Relaxed structures from a DFT study of the etch step (*O)SiF3 + HCOOH(g) → *OH + SiF3(OCHO)(g) (HCOOH breaking the last Si-O back bond; once the site has reacted with 2 HF) on amorphous SiO2 with 4.1 OH per nm²

They can include metastable forms, forms that only their symmetry keeps from distorting, and reference structures, such as a clean host or a free molecule. Many lattices were held, and may come from another functional. Learned potentials proposed many of the starting structures, and made any amorphous part.

A slab (1 C, 3 F, 15 H, 61 O and 29 Si atoms), relaxed in r2SCAN+rVV10 with the first 34 atoms held:
109
Lattice="12.0481 0 0 -0.1842 12.0409 0 0 0 27.5" pbc="T T F"
H 6.495 8.504 6
H 1.397 2.37 6.221
H 5.891 4.253 6.189
H 11.44 11.547 6.235
O 0.269 11.591 6.618
O 0.771 2.226 6.933
O 8.161 3.645 7.092
H 10.633 4.226 7.212
Si 6.606 3.958 7.436
Si 6.571 8.685 7.449
Si 0.771 0.764 7.654
O 7.192 10.182 7.743
H 2.94 4.14 7.884
Si 9.444 3.98 8.027
O 5.941 2.668 8.148
O 7.549 7.546 8.092
O 5.076 8.57 8.086
O 2.237 0.405 8.21
O 6.488 5.182 8.481
O 9.145 0.083 8.704
O 11.695 0.874 8.784
O 9.067 5.368 8.81
O 3.884 10.753 8.875
O 9.703 2.679 8.951
Si 7.654 6.183 8.968
Si 7.948 10.878 9
Si 3.326 0.06 9.347
Si 10.2 1.178 9.301
Si 4.285 9.267 9.312
O 8.806 9.659 9.647
O 2.968 8.441 9.835
O 6.863 11.426 10.101
O 5.329 9.28 10.562
O 2.308 11.819 10.685
Si 2.943 4.267 9.352
O 2.966 5.866 9.497
O 4.483 1.149 9.659
Si 5.348 2.52 9.652
O 4.314 3.705 10.001
O 1.711 3.577 10.187
O 7.343 6.473 10.523
Si 2.869 7.022 10.592
O 6.578 2.672 10.695
O 10.269 1.044 10.905
Si 9.264 9.518 11.197
O 1.457 6.798 11.357
O 10.812 9.899 11.388
O 4.173 7.038 11.572
Si 1.285 3.245 11.732
Si 7.146 11.537 11.704
O 11.723 3.054 11.813
O 9.015 8.035 11.759
O 9.043 3.15 11.917
Si 4.992 8.412 11.921
Si 10.368 2.197 12.047
Si 7.524 2.54 12.01
Si 7.687 7.126 11.951
O 7.794 0.959 12.137
O 8.36 10.534 12.079
Si 2.063 0.273 12.154
O 2.049 1.897 12.246
O 0.365 11.783 12.313
O 6.444 8.026 12.501
O 1.694 4.524 12.668
Si 11.658 10.402 12.66
O 5.935 11.203 12.727
Si 1.215 6.075 12.791
O 4.02 9.236 12.907
O 7.995 6.031 13.077
O 0.617 9.208 13.053
O 6.754 3.049 13.333
O 11.733 6.136 13.342
O 2.8 11.597 13.274
O 10.392 1.465 13.491
O 2.034 7.034 13.841
O 10.694 10.864 13.898
H 7.203 3.656 13.963
Si 3.443 10.288 13.994
Si 1.288 8.419 14.314
H 6.632 1.434 14.449
Si 6.095 11.228 14.372
Si 10.914 0.339 14.507
H 8.034 10.151 14.491
Si 8.216 6.19 14.687
O 6.77 0.607 14.945
Si 11.301 6.536 14.882
O 9.717 6.753 14.945
O 2.362 9.471 14.913
O 7.147 10.073 14.864
O 4.646 10.785 14.945
O 0.329 0.732 15.076
O 7.964 4.673 15.199
H 7.104 8.11 15.19
O 0.074 7.912 15.274
O 7.143 7.161 15.385
O 9.857 0.191 15.786
H 8.513 4.201 15.834
O 11.651 5.343 15.922
H 0.398 0.897 16.022
F 9.14 2.42 16.035
H 9.615 11.268 16.194
H 0.475 5.311 16.32
O 9.157 10.231 17.079
Si 9.443 1.371 17.212
F 10.979 1.274 17.654
C 8.343 10.858 17.745
O 8.44 0.122 17.815
F 8.942 2.356 18.374
H 7.598 10.349 18.366

A slab (1 C, 3 F, 15 H, 61 O and 29 Si atoms), relaxed in r2SCAN+rVV10 with the first 34 atoms held:
109
Lattice="12.0481 0 0 -0.1842 12.0409 0 0 0 27.5" pbc="T T F"
H 6.495 8.504 6
H 1.397 2.37 6.221
H 5.891 4.253 6.189
H 11.44 11.547 6.235
O 0.269 11.591 6.618
O 0.771 2.226 6.933
O 8.161 3.645 7.092
H 10.633 4.226 7.212
Si 6.606 3.958 7.436
Si 6.571 8.685 7.449
Si 0.771 0.764 7.654
O 7.192 10.182 7.743
H 2.94 4.14 7.884
Si 9.444 3.98 8.027
O 5.941 2.668 8.148
O 7.549 7.546 8.092
O 5.076 8.57 8.086
O 2.237 0.405 8.21
O 6.488 5.182 8.481
O 9.145 0.083 8.704
O 11.695 0.874 8.784
O 9.067 5.368 8.81
O 3.884 10.753 8.875
O 9.703 2.679 8.951
Si 7.654 6.183 8.968
Si 7.948 10.878 9
Si 3.326 0.06 9.347
Si 10.2 1.178 9.301
Si 4.285 9.267 9.312
O 8.806 9.659 9.647
O 2.968 8.441 9.835
O 6.863 11.426 10.101
O 5.329 9.28 10.562
O 2.308 11.819 10.685
Si 2.972 4.27 9.347
O 2.993 5.869 9.479
O 4.481 1.149 9.656
Si 5.355 2.51 9.651
O 4.344 3.712 10.002
O 1.748 3.578 10.182
O 7.324 6.472 10.523
Si 2.874 7.017 10.579
O 6.587 2.617 10.696
O 10.283 1.042 10.904
Si 9.225 9.505 11.211
O 1.452 6.786 11.324
O 10.747 9.946 11.439
O 4.173 7.029 11.565
O 11.737 3.093 11.744
Si 1.301 3.25 11.718
Si 7.107 11.542 11.702
O 9.002 8.01 11.759
O 9.061 3.149 11.864
Si 4.983 8.406 11.919
Si 10.403 2.216 12.025
Si 7.563 2.514 11.986
Si 7.668 7.109 11.958
O 8.242 10.454 12.097
Si 2.048 0.266 12.155
O 7.843 0.931 12.164
O 2.04 1.894 12.247
O 0.355 11.786 12.335
O 6.431 8.019 12.522
O 1.705 4.528 12.665
Si 11.577 10.461 12.726
O 5.839 11.304 12.683
Si 1.218 6.08 12.767
O 3.995 9.232 12.884
O 7.963 5.995 13.07
O 0.505 9.235 13.13
O 6.817 3.07 13.311
O 11.739 6.125 13.328
O 2.784 11.591 13.281
O 10.479 1.556 13.484
O 2.023 7.064 13.799
H 7.39 3.557 13.946
O 10.581 10.942 13.915
Si 3.421 10.27 13.988
H 7.792 10.204 14.057
H 6.412 1.67 14.338
Si 1.253 8.418 14.323
Si 5.962 11.439 14.329
Si 10.636 0.394 14.6
Si 8.319 6.04 14.655
O 7.296 10.598 14.791
O 6.196 0.895 14.896
Si 11.279 6.528 14.856
O 9.706 6.857 14.87
O 2.341 9.461 14.91
O 4.637 10.732 14.936
O 8.418 4.457 15.014
O 0.093 7.85 15.313
O 11.989 0.784 15.412
O 7.156 6.719 15.541
H 8.506 11.73 15.476
O 9.364 0.388 15.596
H 8.991 4.114 15.711
H 7.136 7.673 15.661
O 11.459 5.287 15.881
H 0.259 4.854 15.994
H 0.063 0.357 16.265
F 9.885 2.84 16.875
H 5.975 0.798 17.598
C 7.026 0.51 17.713
O 7.265 11.437 17.743
O 7.789 1.632 17.826
Si 9.379 1.879 18.019
F 10.329 0.645 18.162
F 9.529 2.696 19.35

A slab (1 C, 3 F, 15 H, 61 O and 29 Si atoms), relaxed in r2SCAN+rVV10 with the first 34 atoms held:
109
Lattice="12.0481 0 0 -0.1842 12.0409 0 0 0 27.5" pbc="T T F"
H 6.495 8.504 6
H 1.397 2.37 6.221
H 5.891 4.253 6.189
H 11.44 11.547 6.235
O 0.269 11.591 6.618
O 0.771 2.226 6.933
O 8.161 3.645 7.092
H 10.633 4.226 7.212
Si 6.606 3.958 7.436
Si 6.571 8.685 7.449
Si 0.771 0.764 7.654
O 7.192 10.182 7.743
H 2.94 4.14 7.884
Si 9.444 3.98 8.027
O 5.941 2.668 8.148
O 7.549 7.546 8.092
O 5.076 8.57 8.086
O 2.237 0.405 8.21
O 6.488 5.182 8.481
O 9.145 0.083 8.704
O 11.695 0.874 8.784
O 9.067 5.368 8.81
O 3.884 10.753 8.875
O 9.703 2.679 8.951
Si 7.654 6.183 8.968
Si 7.948 10.878 9
Si 3.326 0.06 9.347
Si 10.2 1.178 9.301
Si 4.285 9.267 9.312
O 8.806 9.659 9.647
O 2.968 8.441 9.835
O 6.863 11.426 10.101
O 5.329 9.28 10.562
O 2.308 11.819 10.685
Si 2.994 4.272 9.344
O 3.004 5.871 9.483
Si 5.362 2.505 9.649
O 4.477 1.151 9.656
O 4.365 3.718 10.004
O 1.774 3.566 10.166
O 7.337 6.458 10.529
Si 2.872 7.019 10.581
O 6.611 2.589 10.672
O 10.295 1.057 10.905
Si 9.218 9.497 11.211
O 1.444 6.789 11.316
O 10.738 9.944 11.437
O 4.163 7.035 11.575
O 11.737 3.149 11.677
Si 1.306 3.258 11.697
Si 7.11 11.542 11.704
O 9.006 8.003 11.76
O 9.063 3.155 11.879
Si 4.987 8.406 11.924
Si 10.428 2.254 12.001
Si 7.568 2.501 11.976
Si 7.676 7.098 11.968
O 8.234 10.443 12.098
Si 2.035 0.259 12.153
O 7.877 0.924 12.158
O 2.005 1.889 12.243
O 0.349 11.766 12.344
O 6.432 7.999 12.514
O 1.726 4.531 12.645
Si 11.537 10.467 12.737
O 5.85 11.324 12.697
Si 1.222 6.077 12.758
O 4.014 9.241 12.898
O 7.99 5.993 13.087
O 0.43 9.235 13.193
O 6.772 3.056 13.269
O 11.748 6.093 13.335
O 2.775 11.588 13.277
O 10.613 1.618 13.462
O 2.015 7.076 13.786
H 7.318 3.572 13.909
O 10.496 10.994 13.876
Si 3.416 10.275 13.994
H 7.878 10.3 14.097
H 6.403 1.64 14.325
Si 1.234 8.412 14.342
Si 5.973 11.414 14.348
Si 10.65 0.442 14.562
Si 8.321 5.986 14.676
O 7.218 10.441 14.795
O 6.34 0.862 14.913
Si 11.327 6.445 14.885
O 9.747 6.719 14.946
O 2.33 9.46 14.906
O 4.614 10.772 14.948
O 8.352 4.38 14.971
O 0.102 7.799 15.345
O 9.273 0.615 15.403
O 11.961 0.679 15.48
O 7.206 6.723 15.57
H 8.31 4.031 15.869
O 11.605 5.214 15.897
H 0.444 4.875 16.03
H 7.501 7.501 16.068
H 12.032 0.102 16.249
H 7.984 9.785 16.178
O 8.403 9.062 16.72
Si 8.73 0.94 16.858
F 8.005 2.347 16.873
O 10.192 10.426 16.873
C 9.648 9.367 17.072
F 7.528 11.908 17.38
H 10.126 8.519 17.583
F 9.884 1.075 17.914

A slab (1 C, 3 F, 15 H, 61 O and 29 Si atoms), relaxed in r2SCAN+rVV10 with the first 34 atoms held:
109
Lattice="12.0481 0 0 -0.1842 12.0409 0 0 0 27.5" pbc="T T F"
H 6.495 8.504 6
H 1.397 2.37 6.221
H 5.891 4.253 6.189
H 11.44 11.547 6.235
O 0.269 11.591 6.618
O 0.771 2.226 6.933
O 8.161 3.645 7.092
H 10.633 4.226 7.212
Si 6.606 3.958 7.436
Si 6.571 8.685 7.449
Si 0.771 0.764 7.654
O 7.192 10.182 7.743
H 2.94 4.14 7.884
Si 9.444 3.98 8.027
O 5.941 2.668 8.148
O 7.549 7.546 8.092
O 5.076 8.57 8.086
O 2.237 0.405 8.21
O 6.488 5.182 8.481
O 9.145 0.083 8.704
O 11.695 0.874 8.784
O 9.067 5.368 8.81
O 3.884 10.753 8.875
O 9.703 2.679 8.951
Si 7.654 6.183 8.968
Si 7.948 10.878 9
Si 3.326 0.06 9.347
Si 10.2 1.178 9.301
Si 4.285 9.267 9.312
O 8.806 9.659 9.647
O 2.968 8.441 9.835
O 6.863 11.426 10.101
O 5.329 9.28 10.562
O 2.308 11.819 10.685
Si 2.95 4.275 9.35
O 2.982 5.873 9.491
O 4.483 1.149 9.66
Si 5.347 2.519 9.651
O 4.318 3.706 10.001
O 1.717 3.593 10.188
O 7.341 6.47 10.524
Si 2.868 7.022 10.592
O 6.578 2.666 10.694
O 10.273 1.048 10.908
Si 9.264 9.515 11.197
O 1.453 6.793 11.346
O 10.809 9.909 11.379
O 4.168 7.041 11.577
Si 1.286 3.264 11.731
Si 7.148 11.529 11.704
O 11.724 3.074 11.795
O 9.015 8.031 11.756
O 9.045 3.149 11.909
Si 4.991 8.412 11.922
Si 10.379 2.206 12.044
Si 7.532 2.531 11.999
Si 7.687 7.122 11.952
Si 2.052 0.286 12.146
O 7.801 0.951 12.136
O 8.36 10.53 12.074
O 2.045 1.911 12.242
O 0.352 11.807 12.311
O 6.44 8.014 12.506
O 1.687 4.538 12.676
Si 11.639 10.43 12.655
O 5.939 11.194 12.728
Si 1.209 6.093 12.793
O 4.017 9.248 12.9
O 0.621 9.254 13.041
O 8.003 6.018 13.072
O 6.768 3.039 13.331
O 11.725 6.171 13.332
O 2.788 11.62 13.278
O 10.428 1.506 13.503
O 2.032 7.073 13.821
O 10.648 10.868 13.883
H 7.253 3.622 13.953
Si 3.442 10.305 13.982
Si 1.283 8.45 14.298
H 6.626 1.423 14.386
Si 6.105 11.208 14.373
Si 10.77 0.324 14.539
Si 8.261 6.17 14.671
H 8.078 10.221 14.675
O 6.774 0.613 14.908
Si 11.307 6.583 14.878
O 9.717 6.839 14.916
O 2.351 9.509 14.908
O 7.148 10.06 14.878
O 4.645 10.796 14.937
O 8.184 4.605 15.13
O 0.138 0.697 15.244
O 0.059 7.973 15.251
H 7.086 7.994 15.306
O 7.141 7.035 15.435
O 9.571 0.23 15.634
H 0.601 0.011 15.732
O 11.791 5.48 15.935
H 8.265 4.315 16.042
H 11.326 4.627 16.07
F 8.148 2.182 16.769
O 11.001 3.081 16.759
Si 8.74 0.734 16.89
H 0.951 3.353 17.064
C 0.024 2.802 17.264
F 7.455 11.76 17.337
F 9.722 0.777 18.148
O 0.216 1.819 18.122
H 11.404 1.375 18.265

A slab (1 C, 3 F, 15 H, 61 O and 29 Si atoms), relaxed in r2SCAN+rVV10 with the first 34 atoms held:
109
Lattice="12.0481 0 0 -0.1842 12.0409 0 0 0 27.5" pbc="T T F"
H 6.495 8.504 6
H 1.397 2.37 6.221
H 5.891 4.253 6.189
H 11.44 11.547 6.235
O 0.269 11.591 6.618
O 0.771 2.226 6.933
O 8.161 3.645 7.092
H 10.633 4.226 7.212
Si 6.606 3.958 7.436
Si 6.571 8.685 7.449
Si 0.771 0.764 7.654
O 7.192 10.182 7.743
H 2.94 4.14 7.884
Si 9.444 3.98 8.027
O 5.941 2.668 8.148
O 7.549 7.546 8.092
O 5.076 8.57 8.086
O 2.237 0.405 8.21
O 6.488 5.182 8.481
O 9.145 0.083 8.704
O 11.695 0.874 8.784
O 9.067 5.368 8.81
O 3.884 10.753 8.875
O 9.703 2.679 8.951
Si 7.654 6.183 8.968
Si 7.948 10.878 9
Si 3.326 0.06 9.347
Si 10.2 1.178 9.301
Si 4.285 9.267 9.312
O 8.806 9.659 9.647
O 2.968 8.441 9.835
O 6.863 11.426 10.101
O 5.329 9.28 10.562
O 2.308 11.819 10.685
Si 2.949 4.274 9.35
O 2.98 5.872 9.492
O 4.483 1.149 9.66
Si 5.347 2.519 9.65
O 4.317 3.705 10
O 1.716 3.591 10.187
O 7.341 6.469 10.524
Si 2.867 7.023 10.592
O 6.578 2.665 10.693
O 10.274 1.049 10.908
Si 9.262 9.515 11.197
O 1.452 6.795 11.346
O 10.806 9.91 11.385
O 4.167 7.041 11.577
Si 1.285 3.264 11.73
Si 7.147 11.53 11.703
O 11.723 3.078 11.794
O 9.014 8.03 11.755
O 9.044 3.152 11.905
Si 4.991 8.411 11.922
Si 10.378 2.21 12.042
Si 7.532 2.532 11.997
Si 7.687 7.12 11.952
Si 2.051 0.285 12.147
O 7.804 0.952 12.133
O 8.355 10.526 12.077
O 2.043 1.91 12.242
O 0.351 11.806 12.309
O 6.44 8.012 12.506
O 1.689 4.538 12.674
Si 11.634 10.433 12.661
O 5.937 11.198 12.727
Si 1.21 6.093 12.793
O 4.02 9.248 12.902
O 8.006 6.016 13.071
O 0.612 9.255 13.053
O 6.768 3.039 13.329
O 11.727 6.168 13.335
O 2.787 11.618 13.279
O 10.424 1.515 13.503
O 2.032 7.073 13.82
O 10.641 10.878 13.885
H 7.255 3.62 13.952
Si 3.444 10.304 13.984
Si 1.283 8.448 14.303
H 6.625 1.421 14.387
Si 6.107 11.208 14.372
Si 10.776 0.336 14.539
H 8.068 10.182 14.595
Si 8.264 6.163 14.671
O 6.78 0.611 14.907
Si 11.309 6.576 14.881
O 9.719 6.834 14.919
O 2.353 9.507 14.909
O 7.15 10.057 14.87
O 4.647 10.797 14.938
O 8.189 4.597 15.124
O 0.159 0.705 15.217
O 0.065 7.963 15.26
H 7.083 7.983 15.309
O 7.141 7.024 15.436
H 0.621 0.024 15.713
O 9.596 0.252 15.653
O 11.792 5.472 15.938
H 8.269 4.3 16.034
H 11.329 4.618 16.069
F 8.153 2.198 16.769
O 11.008 3.068 16.754
Si 8.754 0.753 16.901
H 0.972 3.3 16.998
C 0.039 2.771 17.231
F 7.47 11.776 17.343
O 0.234 1.796 18.097
F 9.724 0.808 18.167
H 11.416 1.374 18.269

A slab (1 C, 3 F, 15 H, 61 O and 29 Si atoms), relaxed in r2SCAN+rVV10 with the first 34 atoms held:
109
Lattice="12.0481 0 0 -0.1842 12.0409 0 0 0 27.5" pbc="T T F"
H 6.495 8.504 6
H 1.397 2.37 6.221
H 5.891 4.253 6.189
H 11.44 11.547 6.235
O 0.269 11.591 6.618
O 0.771 2.226 6.933
O 8.161 3.645 7.092
H 10.633 4.226 7.212
Si 6.606 3.958 7.436
Si 6.571 8.685 7.449
Si 0.771 0.764 7.654
O 7.192 10.182 7.743
H 2.94 4.14 7.884
Si 9.444 3.98 8.027
O 5.941 2.668 8.148
O 7.549 7.546 8.092
O 5.076 8.57 8.086
O 2.237 0.405 8.21
O 6.488 5.182 8.481
O 9.145 0.083 8.704
O 11.695 0.874 8.784
O 9.067 5.368 8.81
O 3.884 10.753 8.875
O 9.703 2.679 8.951
Si 7.654 6.183 8.968
Si 7.948 10.878 9
Si 3.326 0.06 9.347
Si 10.2 1.178 9.301
Si 4.285 9.267 9.312
O 8.806 9.659 9.647
O 2.968 8.441 9.835
O 6.863 11.426 10.101
O 5.329 9.28 10.562
O 2.308 11.819 10.685
Si 2.945 4.268 9.351
O 2.973 5.867 9.49
O 4.483 1.149 9.659
Si 5.348 2.52 9.651
O 4.314 3.704 10.001
O 1.711 3.582 10.187
O 7.341 6.475 10.522
Si 2.873 7.02 10.587
O 6.58 2.675 10.691
O 10.269 1.041 10.905
Si 9.273 9.522 11.195
O 1.458 6.793 11.346
O 10.824 9.898 11.376
O 4.175 7.035 11.568
Si 1.284 3.248 11.73
Si 7.152 11.527 11.709
O 11.724 3.055 11.809
O 9.018 8.038 11.751
O 9.045 3.144 11.913
Si 7.69 7.133 11.947
Si 4.992 8.41 11.919
Si 10.372 2.192 12.048
Si 7.526 2.539 12.002
O 7.778 0.957 12.143
O 8.384 10.551 12.066
Si 2.059 0.276 12.151
O 2.049 1.901 12.245
O 0.364 11.787 12.317
O 6.443 8.024 12.502
O 1.694 4.525 12.669
Si 11.654 10.407 12.657
O 5.957 11.172 12.745
Si 1.22 6.079 12.784
O 4.009 9.236 12.894
O 0.622 9.215 13.043
O 8.006 6.032 13.069
O 6.76 3.06 13.327
O 11.74 6.145 13.338
O 2.797 11.609 13.278
O 10.404 1.467 13.493
O 2.043 7.041 13.828
O 10.68 10.839 13.893
H 7.229 3.653 13.952
Si 3.447 10.293 13.983
Si 1.295 8.426 14.3
H 6.591 1.452 14.395
Si 6.105 11.228 14.393
Si 10.761 0.295 14.536
Si 8.238 6.217 14.67
O 6.728 0.646 14.924
Si 11.295 6.561 14.87
O 9.72 6.837 14.916
O 2.359 9.486 14.906
O 7.172 10.122 14.94
O 4.648 10.777 14.938
H 8.089 10.42 14.982
O 8.083 4.672 15.155
O 0.089 0.756 15.26
O 0.088 7.923 15.268
H 7.139 8.112 15.255
O 7.15 7.152 15.394
O 9.546 0.14 15.615
O 11.587 5.366 15.925
H 0.462 0.204 15.951
H 8.2 4.384 16.063
H 0.442 5.162 16.174
F 8.415 2.308 16.557
Si 8.877 0.849 16.884
F 7.568 11.982 17.474
F 10 0.953 18.005
O 7.629 2.158 19.313
H 9.453 0.853 19.907
C 7.786 1.576 20.355
O 8.851 0.835 20.673
H 7.067 1.582 21.187

A slab (14 H, 59 O and 28 Si atoms), relaxed in r2SCAN+rVV10 with the first 34 atoms held:
101
Lattice="12.0481 0 0 -0.1842 12.0409 0 0 0 27.5" pbc="T T F"
H 6.495 8.504 6
H 1.397 2.37 6.221
H 5.891 4.253 6.189
H 11.44 11.547 6.235
O 0.269 11.591 6.618
O 0.771 2.226 6.933
O 8.161 3.645 7.092
H 10.633 4.226 7.212
Si 6.606 3.958 7.436
Si 6.571 8.685 7.449
Si 0.771 0.764 7.654
O 7.192 10.182 7.743
H 2.94 4.14 7.884
Si 9.444 3.98 8.027
O 5.941 2.668 8.148
O 7.549 7.546 8.092
O 5.076 8.57 8.086
O 2.237 0.405 8.21
O 6.488 5.182 8.481
O 9.145 0.083 8.704
O 11.695 0.874 8.784
O 9.067 5.368 8.81
O 3.884 10.753 8.875
O 9.703 2.679 8.951
Si 7.654 6.183 8.968
Si 7.948 10.878 9
Si 3.326 0.06 9.347
Si 10.2 1.178 9.301
Si 4.285 9.267 9.312
O 8.806 9.659 9.647
O 2.968 8.441 9.835
O 6.863 11.426 10.101
O 5.329 9.28 10.562
O 2.308 11.819 10.685
Si 2.939 4.27 9.352
O 2.972 5.868 9.497
Si 5.344 2.521 9.649
O 4.485 1.148 9.661
O 4.308 3.702 10.001
O 1.704 3.587 10.189
O 7.348 6.468 10.528
Si 2.869 7.023 10.593
O 6.578 2.684 10.687
O 10.261 1.038 10.904
Si 9.287 9.526 11.192
O 1.455 6.796 11.354
O 10.84 9.892 11.366
O 4.17 7.041 11.577
Si 1.278 3.249 11.733
Si 7.158 11.523 11.708
O 11.719 3.049 11.816
O 9.02 8.043 11.752
O 9.045 3.141 11.915
Si 7.694 7.137 11.949
Si 4.992 8.415 11.922
Si 7.525 2.543 11.995
Si 2.054 0.279 12.149
Si 10.37 2.18 12.055
O 8.402 10.563 12.057
O 7.755 0.96 12.15
O 2.05 1.904 12.243
O 0.363 11.791 12.319
O 6.444 8.026 12.501
O 1.687 4.527 12.674
Si 11.657 10.408 12.659
Si 1.219 6.083 12.792
O 5.975 11.15 12.756
O 4.018 9.246 12.902
O 0.639 9.22 13.039
O 8.007 6.048 13.09
O 6.757 3.068 13.323
O 2.8 11.617 13.274
O 11.741 6.146 13.357
O 10.389 1.448 13.49
O 2.045 7.044 13.835
H 7.207 3.691 13.924
O 10.673 10.81 13.882
Si 3.443 10.304 13.984
Si 1.302 8.434 14.301
H 6.545 1.459 14.371
Si 6.107 11.224 14.4
Si 10.624 0.248 14.551
Si 8.235 6.277 14.686
O 6.736 0.666 14.907
Si 11.298 6.579 14.883
O 9.725 6.869 14.93
O 2.368 9.49 14.911
O 4.641 10.805 14.938
O 7.181 10.159 14.995
O 8.046 4.748 15.234
H 8.055 10.545 15.196
O 0.096 7.937 15.274
H 7.17 8.201 15.255
H 8.511 0.571 15.353
O 11.943 0.686 15.393
O 7.162 7.238 15.396
O 9.322 0.05 15.5
O 11.57 5.391 15.952
H 0.172 0.122 16.118
H 0.419 5.094 16.116
H 8.083 4.589 16.18

A slab (14 H, 59 O and 28 Si atoms), relaxed in r2SCAN+rVV10 with the first 34 atoms held:
101
Lattice="12.0481 0 0 -0.1842 12.0409 0 0 0 27.5" pbc="T T F"
H 6.495 8.504 6
H 1.397 2.37 6.221
H 5.891 4.253 6.189
H 11.44 11.547 6.235
O 0.269 11.591 6.618
O 0.771 2.226 6.933
O 8.161 3.645 7.092
H 10.633 4.226 7.212
Si 6.606 3.958 7.436
Si 6.571 8.685 7.449
Si 0.771 0.764 7.654
O 7.192 10.182 7.743
H 2.94 4.14 7.884
Si 9.444 3.98 8.027
O 5.941 2.668 8.148
O 7.549 7.546 8.092
O 5.076 8.57 8.086
O 2.237 0.405 8.21
O 6.488 5.182 8.481
O 9.145 0.083 8.704
O 11.695 0.874 8.784
O 9.067 5.368 8.81
O 3.884 10.753 8.875
O 9.703 2.679 8.951
Si 7.654 6.183 8.968
Si 7.948 10.878 9
Si 3.326 0.06 9.347
Si 10.2 1.178 9.301
Si 4.285 9.267 9.312
O 8.806 9.659 9.647
O 2.968 8.441 9.835
O 6.863 11.426 10.101
O 5.329 9.28 10.562
O 2.308 11.819 10.685
Si 2.966 4.268 9.349
O 2.98 5.867 9.483
Si 5.351 2.512 9.647
O 4.48 1.15 9.655
O 4.34 3.713 10.003
O 1.744 3.571 10.184
O 7.325 6.47 10.524
Si 2.869 7.018 10.581
O 6.595 2.621 10.676
O 10.275 1.035 10.904
Si 9.222 9.515 11.215
O 1.45 6.79 11.334
O 10.748 9.94 11.443
O 4.173 7.026 11.561
Si 1.302 3.242 11.723
Si 7.102 11.547 11.704
O 11.74 3.074 11.757
O 8.996 8.019 11.761
O 9.067 3.146 11.863
Si 4.981 8.404 11.917
Si 10.401 2.203 12.032
Si 7.562 2.528 11.97
Si 7.669 7.113 11.956
O 8.248 10.471 12.101
Si 2.05 0.264 12.156
O 7.816 0.944 12.178
O 2.05 1.892 12.249
O 0.356 11.783 12.317
O 6.427 8.01 12.527
O 1.703 4.526 12.664
Si 11.588 10.456 12.722
O 5.829 11.298 12.673
Si 1.218 6.077 12.774
O 3.992 9.222 12.887
O 7.98 6 13.07
O 0.525 9.233 13.119
O 6.798 3.136 13.262
O 11.74 6.121 13.342
O 2.784 11.583 13.28
O 10.449 1.536 13.488
O 2.026 7.057 13.808
H 7.372 3.591 13.915
O 10.613 10.939 13.927
Si 3.428 10.267 13.988
H 6.231 1.799 14.245
H 7.831 10.435 14.185
Si 1.262 8.42 14.32
Si 5.902 11.56 14.309
Si 10.743 0.402 14.61
Si 8.324 6.048 14.652
O 5.922 1.036 14.774
Si 11.283 6.536 14.868
O 9.707 6.862 14.887
O 2.349 9.46 14.915
O 4.649 10.733 14.928
O 7.309 10.906 14.851
O 8.428 4.461 15.009
O 0.142 0.806 15.235
O 0.095 7.863 15.311
O 7.155 6.706 15.55
H 7.069 7.661 15.602
H 8.617 11.952 15.595
O 9.623 0.407 15.764
H 8.805 4.161 15.84
O 11.473 5.309 15.91
H 0.287 4.904 16.031
H 0.4 0.379 16.055
